Relaxed structures: amorphous Si61Mg28Al11 oxide

A learned potential made each cell by melting and quenching, and DFT then relaxed it at 0 K.

A cell of the glass, with its volume free (Al4Mg11O63Si23), relaxed in r2SCAN+rVV10:
101
Lattice="10.8005 0 0 0 10.8005 0 0 0 10.8005" pbc="T T T"
Si 0.052 5.318 0.074
O 1.579 0.158 0.399
O 9.899 1.196 0.64
O 7.086 3.983 0.615
O 1.614 5.43 0.588
O 4.031 1.15 0.825
Mg 8.741 2.866 0.79
O 8.224 7.435 0.888
O 9.865 4.509 1.032
O 7.416 10.527 1.121
Al 9.965 7.898 1.229
O 10.282 9.571 1.184
Si 0.209 0.212 1.285
O 2.643 3.272 1.477
O 5.852 6.514 1.899
Si 2.127 4.668 2.036
Si 7.304 7.254 2.206
O 3.929 8.295 2.295
O 3.383 5.65 2.423
Mg 6.627 4.284 2.483
Mg 3.552 1.923 2.639
Si 4.42 6.842 2.697
O 10.517 7.091 2.686
Si 7.088 10.299 2.678
O 0.394 0.719 2.818
O 8.384 3.084 2.89
Mg 9.736 4.783 2.983
O 7.307 8.663 2.995
O 2.803 0.063 3.144
O 5.256 2.934 3.136
O 0.941 4.641 3.097
O 5.569 10.558 3.143
O 7.961 6.096 3.172
Al 4.078 9.689 3.323
O 8.165 0.431 3.53
O 0.913 9.134 3.672
Si 1.347 10.691 3.846
Si 8.303 1.96 4.093
Si 0.217 7.759 4.095
O 2.509 2.355 4.279
O 4.836 6.821 4.273
Si 5.678 3.054 4.686
O 6.158 4.642 4.712
Al 8.53 6.486 4.867
O 3.512 9.209 4.93
O 6.979 2.173 5.019
Mg 0.777 4.853 5.027
O 9.667 5.19 4.973
O 9.656 7.857 5.042
O 9.535 2.265 5.142
O 1.203 6.932 5.112
O 1 0.133 5.423
Si 5.704 6.052 5.412
Si 2.982 3.034 5.617
O 2.562 4.584 5.699
O 4.599 2.864 5.843
O 7.106 6.724 5.87
O 5.736 9.629 6.171
Mg 2.809 6.404 6.322
Si 4.119 9.662 6.297
Si 9.713 2.503 6.747
O 4.765 6.082 6.722
Mg 10.658 7.198 6.771
Si 0.423 10.711 6.904
O 3.94 0.327 6.96
O 2.35 2.342 6.975
O 0.072 3.642 7.069
O 8.046 9.567 7.157
O 10.164 1.044 7.313
O 10.586 9.243 7.267
O 8.329 2.795 7.536
O 3.537 8.641 7.469
Si 6.561 10.022 7.496
O 1.195 6.016 7.589
Si 2.791 1.068 7.8
O 6.55 0.752 7.981
O 1.612 10.785 7.978
Si 9.184 9.007 8.146
Si 0.927 4.532 8.225
Mg 5.876 6.725 8.17
O 9.152 7.395 8.173
Si 7.295 2.076 8.584
O 5.851 8.971 8.629
O 6.195 3.187 8.98
O 2.265 4.122 9.038
Si 4.224 8.663 8.983
O 3.16 1.377 9.351
O 10.571 4.679 9.4
O 6.894 5.706 9.426
O 4.228 7.134 9.411
O 9.038 9.721 9.558
O 8.044 1.642 9.942
Mg 8.575 6.578 9.853
Mg 3.151 5.646 9.965
O 3.608 9.695 10.031
Si 6.207 4.381 10.118
Mg 3.484 2.956 10.532
O 4.642 4.534 10.485
Al 8.604 0.139 10.732
Si 3.103 0.306 10.669
O 10.429 6.876 10.673

A cell of the glass, with its volume free (Al4Mg10O62Si23), relaxed in r2SCAN+rVV10:
99
Lattice="10.736 0 0 0 10.736 0 0 0 10.736" pbc="T T T"
Mg 5.88 4.556 0.031
O 3.807 0.593 0.142
O 7.124 8.749 0.162
O 1.198 0.509 0.555
O 9.52 9.677 0.649
O 7.414 0.441 0.829
O 4.403 3.41 0.823
O 0.632 3.304 0.859
Si 7.329 2.063 1.013
Si 2.482 5.998 1.086
Si 2.662 0.358 1.239
O 1.005 6.72 1.218
O 9.186 5.652 1.347
O 3.671 7.147 1.283
Mg 10.52 1.551 1.5
O 8.687 2.593 1.651
Si 6.709 8.477 1.723
O 2.695 9.529 1.73
Si 10.448 6.424 2.092
O 5.28 9.105 2.111
O 6.178 2.053 2.246
O 2.639 4.955 2.24
O 6.785 6.959 2.192
Si 3.752 8.463 2.224
Si 9.465 9.299 2.226
Mg 2.022 3.179 2.338
Si 5.012 3.291 2.325
O 6.008 4.645 2.272
O 2.714 1.275 2.577
O 7.83 9.322 2.625
O 9.963 7.856 2.662
Mg 9.176 3.94 2.97
O 10.249 10.512 2.973
Mg 6.796 0.357 3.203
O 0.175 2.627 3.193
O 10.666 5.384 3.339
Si 6.538 5.802 3.309
O 4.183 3.112 3.636
O 3.48 8.207 3.794
O 7.902 5.26 3.993
Mg 3.841 1.309 4.237
O 8.314 0.865 4.256
Si 9.697 0.178 4.509
O 5.542 6.264 4.494
O 5.544 0.258 4.649
Si 0.037 2.728 4.782
O 1.791 6.501 4.777
Si 0.605 5.448 4.885
O 9.27 3.279 5.074
Si 2.703 7.774 5.129
O 1.086 3.901 5.235
O 0.119 1.142 5.268
O 9.777 9.566 5.375
O 7.986 7.553 5.53
Al 8.466 5.889 5.617
O 10.165 5.907 5.821
O 2.936 1.165 5.96
O 2.02 8.953 5.972
Si 6.344 0.416 6.081
Si 5.075 6.161 6.059
O 3.798 7.199 6.245
O 6.732 1.983 6.253
O 4.83 4.53 6.257
Si 8.61 8.815 6.315
Al 8.14 2.965 6.435
O 7.46 9.997 6.433
Mg 1.269 10.735 6.516
O 7.83 4.71 6.894
O 5.179 0.148 7.223
Si 3.75 0.889 7.323
O 6.034 6.621 7.267
O 9.018 2.13 7.635
O 9.401 8.322 7.616
Si 4.309 3.965 7.693
O 2.966 4.798 7.837
Mg 2.749 8.597 7.799
O 0.12 0.299 8.097
O 4.088 2.36 8.101
O 2.803 10.613 8.148
Al 6.824 5.394 8.21
O 0.782 6.133 8.259
Si 9.546 1.034 8.634
Al 10.639 7.613 8.66
O 5.436 4.407 8.793
Si 1.77 5.069 8.882
O 1.116 3.571 9.028
O 1.29 8.598 9.026
O 8.416 10.663 9.178
Mg 1.355 10.446 9.528
O 9.569 4.403 9.858
O 7.362 5.666 9.918
O 9.971 1.831 10.025
O 9.598 7.124 9.995
Si 10.719 3.299 10.15
Mg 4.739 2.052 10.162
O 2.544 5.523 10.259
Si 8.937 5.764 10.425
O 6.676 2.728 10.463
Si 8.113 10.038 10.613

A cell of the glass, with its volume free (Al4Mg11O63Si23), relaxed in r2SCAN+rVV10:
101
Lattice="10.8855 0 0 0 10.8855 0 0 0 10.8855" pbc="T T T"
Si 9.501 5.663 0.518
O 6.818 8.303 0.536
O 3.184 0.232 0.656
O 10.284 2.421 0.696
Si 5.978 9.757 0.703
Si 0.969 2.742 0.784
Si 6.816 4.043 0.892
O 1.914 8.706 0.873
O 3.895 3.045 1
O 8.292 4.727 0.959
O 5.698 5.187 1.125
O 1.341 4.275 1.198
O 7.031 0.002 1.268
Mg 5.327 7.151 1.322
Al 3.242 1.608 1.739
O 10.446 6.014 1.814
O 4.928 9.217 1.772
Mg 0.418 9.596 1.843
O 9.783 10.829 1.777
O 1.473 1.84 2.053
O 6.815 3.089 2.243
Mg 4.139 4.586 2.307
Si 8.267 10.739 2.291
Si 0.576 4.905 2.494
Mg 10.299 1.867 2.637
O 4.223 6.665 2.793
O 8.047 9.286 2.992
O 8.343 1.233 3.241
O 3.873 0.951 3.275
O 10.518 3.82 3.261
Mg 3.836 9.816 3.252
O 1.797 5.513 3.385
O 1.848 9.847 3.354
Si 7.206 2.368 3.608
O 10.577 8.616 3.56
O 4.073 3.52 3.902
Si 9.02 8.602 4.092
Si 4.683 7.061 4.284
O 6.021 1.651 4.392
Si 4.416 2.056 4.38
O 8.577 7.082 4.408
O 6.13 6.329 4.528
Si 1.055 9.049 4.483
Mg 9.471 4.749 4.647
O 7.9 3.386 4.7
O 4.726 8.648 4.684
Si 1.947 6.124 4.917
O 1.826 7.754 4.992
O 0.111 5.96 5.2
O 3.652 6.19 5.222
O 8.939 9.619 5.322
Si 7.364 6.722 5.504
O 0.573 9.913 5.761
O 9.877 1.165 5.898
O 3.905 1.751 5.885
O 8.022 5.33 6.128
Si 7.25 3.853 6.224
Si 9.997 10.48 6.201
O 5.711 3.964 6.336
O 1.979 5.019 6.255
O 10.358 3.813 6.381
O 7.04 7.847 6.516
Mg 5.722 9.236 6.484
Si 0.366 5.131 6.587
Mg 4.049 4.833 6.657
Al 9.667 2.38 7.113
O 7.958 2.871 7.342
Si 3.858 1.341 7.447
O 4.146 10.625 7.502
O 6.87 10.577 7.463
O 9.63 10.204 7.74
O 2.295 1.708 7.837
O 10.865 6.049 7.859
O 4.823 8.072 8.175
Si 8.12 10.305 8.415
O 4.792 2.15 8.504
O 10.632 2.041 8.569
O 1.392 4.136 8.605
O 4.461 5.312 8.588
Si 1.285 2.515 8.773
Mg 6.792 1.93 8.881
Al 4.395 9.63 8.903
Si 5.052 6.72 9.094
Si 0.622 5.458 9.232
O 8.078 8.907 9.228
O 8.257 0.691 9.438
O 6.654 6.617 9.468
O 2.788 9.309 9.59
O 1.594 6.491 9.907
Mg 4.578 3.487 10.044
Si 7.655 7.703 10.144
O 5.474 10.19 10.133
O 10.335 4.95 10.21
Mg 9.993 0.924 10.316
O 1.734 2.321 10.307
O 6.529 3.224 10.414
O 4.258 7.141 10.513
Al 2.599 7.699 10.497
O 0.624 10.63 10.73
O 8.98 7.062 10.794
Si 2.126 10.144 10.873

A cell of the glass, with its volume free (Al4Mg11O63Si23), relaxed in r2SCAN+rVV10:
101
Lattice="10.9009 0 0 0 10.9009 0 0 0 10.9009" pbc="T T T"
O 5.511 8.626 0.01
O 6.709 0.611 0.182
Al 6.862 9.722 0.175
O 10.574 8.1 0.33
Si 1.356 2.235 0.613
O 7.22 4.144 0.942
O 8.844 6.196 0.92
O 8.125 8.746 0.963
Mg 4.149 3.28 1.119
O 0.312 3.409 1.109
Si 9.302 7.742 1.269
O 4.799 6.531 1.471
Si 6.301 0.943 1.704
O 10.879 10.504 1.673
O 4.84 1.63 1.944
Si 8.039 5.168 1.887
O 1.71 1.534 2.139
O 6.335 10.211 2.12
O 7.423 1.608 2.631
Al 10.596 3.546 2.731
Si 0.434 0.629 2.8
O 3.456 3.882 2.791
O 9.092 4.423 2.843
O 9.944 7.637 2.762
O 6.968 5.931 2.855
Si 5.541 6.704 2.893
O 10.181 1.828 3.197
Mg 3.424 1.742 3.419
O 5.725 8.175 3.445
Si 6.681 9.462 3.511
O 8.171 9.046 3.897
Al 8.432 1.855 3.963
O 4.511 6.129 4.027
Si 3.913 4.608 4.125
O 0.982 10.853 4.149
Si 9.445 8.095 4.222
O 0.224 4.244 4.295
O 2.008 8.323 4.532
O 6.187 10.493 4.619
O 2.103 2.432 4.745
O 5.083 3.657 4.744
O 7.78 3.32 4.781
O 3.727 0.488 4.908
Mg 9.172 4.889 5.064
Si 1.102 9.48 5.1
Si 1.504 3.822 5.223
O 2.689 4.958 5.154
O 9.144 6.847 5.202
O 10.428 8.986 5.161
O 8.682 0.852 5.327
Mg 3.393 7.523 5.526
Si 4.871 10.489 5.542
Si 6.473 3.861 5.557
O 6.767 5.441 5.789
Mg 2.194 1.049 6.141
O 4.459 9.054 6.125
O 1.569 10.094 6.544
O 1.142 3.621 6.781
O 6.83 7.959 6.813
O 5.511 0.308 6.912
Si 9.039 0.831 6.861
O 9.488 4.112 6.875
Mg 8.834 7.792 6.94
O 6.203 3.196 6.994
O 10.485 1.572 7.134
Si 6.659 6.385 7.146
O 9.009 10.177 7.36
Si 10.649 3.172 7.485
O 2.891 7.328 7.493
O 3.226 1.628 7.803
O 5.178 6.032 7.754
O 8.026 1.556 7.931
Mg 5.776 9.231 7.85
O 8.014 6.156 7.981
Mg 2.487 9.219 8.09
Si 4.503 0.707 8.156
Si 6.811 2.51 8.317
Si 3.665 6.245 8.402
O 2.915 4.838 8.611
Mg 9.296 4.994 8.731
O 4.144 10.159 8.748
O 9.614 8.263 8.75
Si 8.842 9.751 8.94
O 5.477 1.788 8.967
O 10.716 3.581 9.045
Mg 3.704 3.136 9.102
O 7.275 9.573 9.249
O 7.354 3.742 9.286
O 0.236 6.276 9.358
O 1.097 9.093 9.571
Mg 1.295 4.653 9.735
Si 0.039 7.831 9.669
O 3.863 6.878 9.904
O 9.622 10.59 10.01
O 6.378 6.128 10.334
O 4.99 3.915 10.44
O 1.051 1.01 10.55
Si 6.457 4.509 10.451
O 2.538 3.117 10.814
Al 0.246 10.384 10.808
Si 5.149 7.102 10.867

A cell of the glass, with its volume free (Al4Mg10O62Si23), relaxed in r2SCAN+rVV10:
99
Lattice="10.8663 0 0 0 10.8663 0 0 0 10.8663" pbc="T T T"
O 10.132 1.748 0.037
O 1.209 3.419 0.048
O 1.782 8.875 0.214
Si 1.689 7.28 0.273
O 4.437 3.688 0.446
O 7.003 4.604 0.436
O 1.741 0.758 0.764
Si 0.737 1.955 0.817
Mg 8.522 3.335 0.8
O 9.739 4.902 0.771
Si 8.05 9.171 0.811
O 6.415 9.748 0.867
Al 2.898 10.215 1.012
Si 5.774 3.932 1.281
O 7.941 7.624 1.349
O 6.461 2.455 1.575
O 1.882 6.307 1.557
Mg 0.603 4.68 1.727
O 4.31 0.229 1.792
O 8.929 10.007 1.879
O 0.26 2.614 2.239
Si 5.607 10.348 2.229
O 8.713 2.368 2.53
O 2.688 9.262 2.543
O 5.699 4.77 2.68
Si 7.208 1.841 2.873
O 6.794 0.301 2.977
Mg 8.425 7.334 3.149
O 0.238 9.758 3.208
O 5.402 9.1 3.26
Si 9.542 10.056 3.377
O 0.251 5.311 3.527
Si 10.206 2.078 3.636
O 8.503 5.455 3.65
Mg 1.958 6.268 3.627
Si 1.679 9.266 3.747
Al 6.754 5.34 3.891
O 9.383 0.659 4.012
O 6.584 2.475 4.218
O 8.825 8.872 4.228
O 6.576 7.081 4.317
O 0.775 1.623 4.384
Si 9.885 4.926 4.505
O 9.754 3.311 4.602
O 1.533 7.893 4.596
Si 5.509 8.301 4.622
O 3.258 5.345 4.766
O 2.153 10.268 5.016
O 4.102 7.741 5.188
O 6.743 4.561 5.53
Si 1.317 0.719 5.573
Si 6.23 2.932 5.682
O 9.891 5.586 5.944
Si 3.831 6.247 5.9
O 6.098 9.194 5.91
Mg 8.119 8.528 5.967
O 4.698 2.964 6.166
Mg 2.317 8.588 6.348
O 0.072 0.076 6.411
O 2.388 1.544 6.452
O 5.214 6.015 6.711
O 4.829 0.542 6.767
O 7.187 2.275 6.798
Si 6.72 5.596 6.899
O 7.661 6.887 7.025
Si 3.854 1.826 7.058
O 2.865 6.553 7.212
Si 5.198 9.901 7.224
O 9.287 8.99 7.393
O 3.827 9.131 7.539
Si 10.613 9.891 7.637
Mg 9.294 5.757 7.707
O 1.108 9.048 7.878
O 7.46 4.56 7.952
Si 7.347 2.907 8.289
O 6.235 9.88 8.46
O 3.67 2.3 8.572
O 0.442 2.381 8.634
O 2.014 4.596 8.634
Si 3.1 5.801 8.688
Mg 7.848 8.319 8.787
O 10.268 0.017 8.885
O 8.711 2.339 8.922
O 4.472 5.049 8.961
O 10.429 4.775 9.155
Mg 2.625 9.044 9.193
Si 10.068 1.524 9.269
O 6.181 2.706 9.308
Si 0.872 3.767 9.317
Al 4.595 3.393 9.586
O 8.69 6.496 9.562
O 2.685 6.924 9.802
O 6.149 7.713 9.83
Al 5.582 9.321 10.074
O 8.474 9.4 10.205
Si 9.925 5.845 10.353
O 3.965 9.836 10.387
O 0.202 6.923 10.569
Mg 7.087 6.446 10.827
